Relaxed structures: I4/mmm Bi2O2Te(103) on P-3m1 BaMg2P2(0001)

3 cells of Bi2O2Te(103) on 6 of BaMg2P2(0001), with [31-1] along [11-20]; the film is strained by −1.0% and −4.5% in the plane and +2.8% along its normal. The learned potential PET-MAD placed the film on the substrate, for up to three pairs of terminations. DFT then relaxed up to 6 Å on each side of the interface, with the rest of the substrate held and the rest of the film rigid, and the same atoms of each slab alone.

The strained slab of I4/mmm Bi2O2Te(103) alone (48 Bi, 48 O and 24 Te atoms), relaxed in r2SCAN+rVV10:
120
Lattice="-8.7 0 0 2.175 -11.3017 0 0 0 35.84" pbc="T T F"
O -6.801 -8.903 6.872
O -7.526 -5.135 6.873
O -8.252 -1.368 6.873
Bi -0.307 -9.359 7.518
Bi -1.032 -5.592 7.518
Bi -1.757 -1.825 7.518
Te -3.165 -7.995 7.614
Te -3.89 -4.228 7.614
Te -4.615 -0.461 7.614
Bi -5.606 -10.7 7.718
Bi -6.331 -6.933 7.718
Bi -7.056 -3.166 7.718
O 0.984 -11.055 8.374
O 0.259 -7.287 8.374
O -0.466 -3.52 8.374
O -0.659 -9.414 9.727
O -1.384 -5.647 9.726
O -2.109 -1.88 9.726
Bi -2.892 -9.875 10.298
Bi -3.617 -6.108 10.298
Bi -4.342 -2.341 10.298
Te -5.872 -8.605 10.461
Te -6.596 -4.838 10.461
Te -7.322 -1.071 10.461
Bi 0.543 -11.146 10.674
Bi -0.181 -7.379 10.674
Bi -0.907 -3.612 10.674
O -2.326 -7.827 11.279
O -3.051 -4.06 11.279
O -3.776 -0.293 11.279
O -3.351 -9.987 12.679
O -4.076 -6.22 12.679
O -4.801 -2.453 12.679
Bi -5.537 -10.446 13.351
Bi -6.262 -6.678 13.351
Bi -6.987 -2.911 13.351
Te 0.179 -9.194 13.452
Te -0.546 -5.426 13.452
Te -1.271 -1.659 13.452
Bi -2.81 -7.952 13.557
Bi -3.535 -4.185 13.557
Bi -4.26 -0.417 13.557
O -4.994 -8.408 14.228
O -5.719 -4.641 14.228
O -6.444 -0.874 14.228
O -5.959 -10.577 15.658
O -6.684 -6.809 15.658
O -7.409 -3.042 15.658
Bi 0.554 -11.035 16.331
Bi -0.171 -7.268 16.331
Bi -0.896 -3.5 16.331
Te -2.429 -9.783 16.431
Te -3.154 -6.016 16.431
Te -3.879 -2.249 16.431
Bi -5.418 -8.541 16.536
Bi -6.144 -4.774 16.536
Bi -6.868 -1.007 16.536
O 1.098 -8.998 17.207
O 0.373 -5.231 17.207
O -0.352 -1.463 17.207
O 0.132 -11.166 18.637
O -0.593 -7.399 18.637
O -1.318 -3.631 18.637
Bi -2.779 -7.857 19.31
Bi -3.504 -4.09 19.31
Bi -4.229 -0.323 19.31
Te -5.038 -10.372 19.41
Te -5.763 -6.605 19.41
Te -6.488 -2.838 19.41
Bi 0.673 -9.13 19.515
Bi -0.052 -5.363 19.515
Bi -0.777 -1.596 19.515
O -1.511 -9.587 20.186
O -2.236 -5.82 20.186
O -2.961 -2.053 20.186
O -3.201 -7.988 21.616
O -3.926 -4.221 21.616
O -4.651 -0.454 21.616
Bi -5.388 -8.446 22.289
Bi -6.113 -4.679 22.289
Bi -6.838 -0.912 22.289
Te 1.054 -10.962 22.389
Te 0.329 -7.194 22.389
Te -0.396 -3.427 22.389
Bi -1.935 -9.72 22.494
Bi -2.66 -5.952 22.494
Bi -3.385 -2.185 22.494
O -4.119 -10.176 23.166
O -4.844 -6.409 23.166
O -5.569 -2.642 23.166
O -5.87 -8.572 24.567
O -6.595 -4.804 24.567
O -7.32 -1.037 24.567
Bi 0.677 -9.028 25.154
Bi -0.048 -5.261 25.154
Bi -0.773 -1.494 25.154
Te -2.325 -7.783 25.347
Te -3.05 -4.015 25.347
Te -3.775 -0.248 25.347
Bi -4.587 -10.284 25.549
Bi -5.312 -6.517 25.549
Bi -6.037 -2.75 25.549
O 1.884 -10.754 26.101
O 1.159 -6.987 26.101
O 0.434 -3.22 26.101
O 0.249 -9.116 27.477
O -0.476 -5.349 27.477
O -1.201 -1.581 27.477
Bi -1.879 -9.503 28.093
Bi -2.604 -5.736 28.093
Bi -3.329 -1.968 28.093
Te -5 -8.38 28.247
Te -5.725 -4.613 28.247
Te -6.45 -0.846 28.247
Bi 1.51 -10.822 28.321
Bi 0.785 -7.054 28.321
Bi 0.06 -3.287 28.321
O -0.66 -11.269 28.925
O -1.385 -7.502 28.925
O -2.11 -3.735 28.925
